Relaxed surfaces of Zr2ON2 (Fddd)

Miller indices refer to the conventional cell with roughly a = 9.0 Å, b = 6.3 Å, c = 19.0 Å. A slab's termination, or an adsorbate's site, needn't be the most stable one. Unless it was free, the lattice is the bulk crystal's, which may come from another functional.

A (100) slab (24 N, 12 O and 24 Zr atoms), relaxed in r2SCAN with the first 20 atoms held:
60
Lattice="6.434 0 0 -3.217 9.5751 0 0 0 26.7177" pbc="T T F"
N 0.148 1.453 12.056
N 3.069 8.122 12.056
Zr 4.826 0.165 12.22
Zr 1.609 3.037 12.22
O 0.201 4.788 12.22
O 3.016 4.788 12.22
Zr 1.609 6.538 12.22
Zr -1.609 9.41 12.22
N 3.069 1.453 12.383
N 0.148 8.122 12.383
N 1.757 3.335 14.334
N 1.46 6.24 14.334
O 1.81 0 14.498
O 4.624 0 14.498
Zr 3.217 1.751 14.498
Zr 0 4.623 14.498
Zr 3.217 4.952 14.498
Zr 0 7.824 14.498
N 4.677 3.335 14.661
N -1.46 6.24 14.661
N 3.427 1.404 7.509
N -0.21 8.171 7.509
Zr 4.745 2.989 7.632
Zr -1.528 6.586 7.632
N -0.149 1.463 7.816
O 3.481 4.66 7.794
O -0.264 4.915 7.794
N 3.366 8.112 7.816
Zr 1.691 0.214 7.889
Zr 1.526 9.361 7.889
N 4.94 3.273 9.69
N -1.723 6.302 9.69
Zr 3.193 4.587 9.822
Zr 0.024 4.988 9.822
O 1.433 0.013 9.946
Zr -0.033 1.806 9.93
Zr 3.25 7.769 9.93
O 1.784 9.562 9.946
N 1.444 3.334 10.081
N 1.773 6.241 10.081
N 3.381 1.453 16.637
N -0.164 8.122 16.637
Zr 4.859 2.981 16.788
O -0.176 4.8 16.772
O 3.393 4.775 16.772
Zr -1.642 6.594 16.788
Zr 1.632 0.201 16.896
Zr 1.585 9.374 16.896
N -0.115 1.515 17.028
N 3.332 8.06 17.028
Zr 3.134 4.573 18.828
Zr 0.083 5.002 18.828
O 1.344 0.128 18.924
N 4.974 3.324 18.902
N -1.757 6.251 18.902
O 1.873 9.447 18.924
Zr 0.08 1.799 19.086
Zr 3.137 7.777 19.086
N 1.399 3.383 19.209
N 1.818 6.192 19.209

A (101) slab (24 N, 12 O and 24 Zr atoms), relaxed in r2SCAN with the first 24 atoms held:
60
Lattice="6.434 0 0 0 10.6039 0 0 0 27.3428" pbc="T T F"
O 0.201 3.344 11.614
O 3.016 3.344 11.614
O 1.81 8.646 11.614
O 4.624 8.646 11.614
Zr 1.609 4.925 12.367
Zr 3.217 10.227 12.367
N 1.757 1.124 12.9
N 3.069 6.426 12.9
N 4.677 0.983 13.195
N 0.148 6.285 13.195
Zr 0 2.216 13.601
Zr 4.826 7.518 13.601
Zr 3.217 2.514 13.742
Zr 1.609 7.816 13.742
N 1.46 3.747 14.148
N 3.365 9.049 14.148
N 4.974 3.607 14.443
N 6.286 8.909 14.443
Zr 0 5.108 14.976
Zr 4.826 10.409 14.976
O 3.418 1.386 15.729
O 6.233 1.386 15.729
O 1.407 6.688 15.729
O 5.027 6.688 15.729
O 1.312 0.376 7.364
O 3.514 5.678 7.364
Zr 0.125 1.885 8.177
Zr 4.701 7.187 8.177
N 5.037 3.295 8.703
N 6.223 8.597 8.703
Zr 3.263 4.47 8.869
Zr 1.563 9.772 8.869
N 1.455 3.128 8.981
N 3.37 8.43 8.981
N 0.178 0.627 9.806
N 4.647 5.929 9.806
Zr 6.266 4.447 9.913
Zr 4.994 9.749 9.913
N 3.131 0.311 10.297
N 1.695 5.613 10.297
Zr 1.83 1.856 10.79
Zr 2.995 7.158 10.79
Zr 4.676 2.955 16.551
Zr 0.149 8.257 16.551
N 6.141 4.474 17.014
N 5.119 9.776 17.014
N 3.316 4.169 17.54
N 1.509 9.471 17.54
Zr 0.112 0.711 17.621
Zr 4.714 6.013 17.621
Zr 3.348 0.002 17.989
Zr 1.478 5.304 17.989
N 4.791 1.716 18.359
N 0.034 7.018 18.359
N 1.867 1.486 18.5
N 2.958 6.788 18.5
Zr 3.001 2.894 19.173
Zr 1.825 8.196 19.173
O 1.633 4.282 19.665
O 3.192 9.584 19.665

A (013) slab (40 N, 20 O and 40 Zr atoms), relaxed in r2SCAN with the first 20 atoms held:
100
Lattice="9.1127 0 0 0 13.595 0 0 0 24.4749" pbc="T T F"
N 0.163 5.642 12.032
N 6.671 12.44 12.032
Zr 6.834 0.997 12.128
Zr 4.556 3.256 12.12
O 2.278 3.515 12.096
Zr 0 7.795 12.128
Zr 2.278 10.053 12.12
O 4.556 10.312 12.096
N 8.949 1.312 12.235
N 4.393 5.432 12.24
N 6.998 8.11 12.235
N 2.442 12.229 12.24
Zr 2.278 5.747 12.347
Zr 4.556 12.544 12.347
N 4.72 1.102 12.443
O 6.834 3.229 12.379
Zr 0 3.488 12.354
N 2.115 7.899 12.443
O 0 10.027 12.379
Zr 6.834 10.286 12.354
N 6.639 3.441 7.483
N 0.196 10.239 7.483
O 4.692 1.318 7.592
O 2.143 8.116 7.592
Zr 6.981 5.491 7.749
Zr 8.966 12.289 7.749
Zr 2.693 0.994 7.781
N 2.541 3.025 7.813
Zr 4.581 3.565 7.83
N 9.002 5.95 7.84
Zr 4.142 7.792 7.781
N 4.293 9.823 7.813
Zr 2.253 10.362 7.83
N 6.945 12.748 7.84
O 8.955 1.01 7.877
Zr 6.828 1.283 7.919
N 4.775 5.688 7.857
O 6.992 7.808 7.877
Zr 0.006 8.08 7.919
N 2.059 12.486 7.857
N 2.176 1.079 9.778
Zr 2.312 3.27 9.834
Zr 0.174 5.563 9.823
O 6.829 5.769 9.809
N 4.659 7.876 9.778
Zr 4.523 10.068 9.834
Zr 6.66 12.36 9.823
O 0.006 12.567 9.809
N 6.978 1 9.978
Zr 9.108 1.287 10.015
N 4.455 3.61 9.955
N 8.969 7.798 9.978
Zr 6.839 8.085 10.015
N 2.38 10.408 9.955
O 2.3 5.506 10.101
Zr 4.671 5.727 10.134
O 4.535 12.304 10.101
Zr 2.163 12.524 10.134
N 0.198 3.377 10.175
N 6.636 10.175 10.175
Zr 0.115 1.017 14.341
N 4.754 3.367 14.3
Zr 6.72 7.814 14.341
N 2.08 10.164 14.3
O 6.856 1.237 14.374
O 9.091 8.035 14.374
N 9.011 3.133 14.52
Zr 4.552 5.457 14.46
N 2.422 5.744 14.497
N 6.936 9.931 14.52
Zr 2.282 12.254 14.46
N 4.413 12.541 14.497
Zr 6.868 3.474 14.641
Zr 9.079 10.271 14.641
O 2.272 0.975 14.666
Zr 4.731 1.181 14.652
N 6.732 5.665 14.696
O 4.562 7.772 14.666
Zr 2.104 7.979 14.652
N 0.103 12.463 14.696
N 4.446 0.794 16.635
N 0.219 1.056 16.618
Zr 0.025 3.179 16.645
Zr 2.272 5.461 16.556
O 4.399 5.733 16.598
N 2.388 7.591 16.635
N 6.616 7.853 16.618
Zr 6.809 9.977 16.645
Zr 4.563 12.258 16.556
O 2.435 12.531 16.598
Zr 2.425 1.253 16.726
N 7.098 3.719 16.661
Zr 7.249 5.75 16.694
Zr 4.41 8.05 16.726
N 8.85 10.516 16.661
Zr 8.698 12.547 16.694
O 0.135 5.425 16.883
O 6.699 12.223 16.883
N 2.082 3.303 16.992
N 4.752 10.1 16.992
